Relaxed crystal structures

TaW7 (Im-3m), relaxed in r2SCAN:
{"group": "Im-3m", "cell": {"a": 6.361}, "sites": [["Ta", "2a", 0, 0, 0], ["W", "6b", 0, 0.5, 0.5], ["W", "8c", 0.25, 0.25, 0.25]]}

Nb3W5 (Im-3m), relaxed in r2SCAN:
{"group": "Im-3m", "cell": {"a": 6.419}, "sites": [["Nb", "6b", 0, 0.5, 0.5], ["W", "2a", 0, 0, 0], ["W", "8c", 0.25, 0.25, 0.25]]}

WAl (P4/nmm), relaxed in r2SCAN:
{"group": "P4/nmm", "origin": 2, "cell": {"a": 3.245, "c": 5.826}, "sites": [["W", "2c", 0.25, 0.25, 0.1173], ["Al", "2c", 0.25, 0.25, 0.6241]]}

WAl (Fd-3m), relaxed in r2SCAN:
{"group": "Fd-3m", "origin": 2, "cell": {"a": 6.22}, "sites": [["W", "8a", 0.125, 0.125, 0.125], ["Al", "8b", 0.375, 0.375, 0.375]]}

W6Mo (R-3), relaxed in r2SCAN:
{"group": "R-3", "cell": {"a": 11.846, "c": 2.743}, "sites": [["W", "18f", 0.0476, 0.2381, 0.6677], ["Mo", "3a", 0, 0, 0]]}
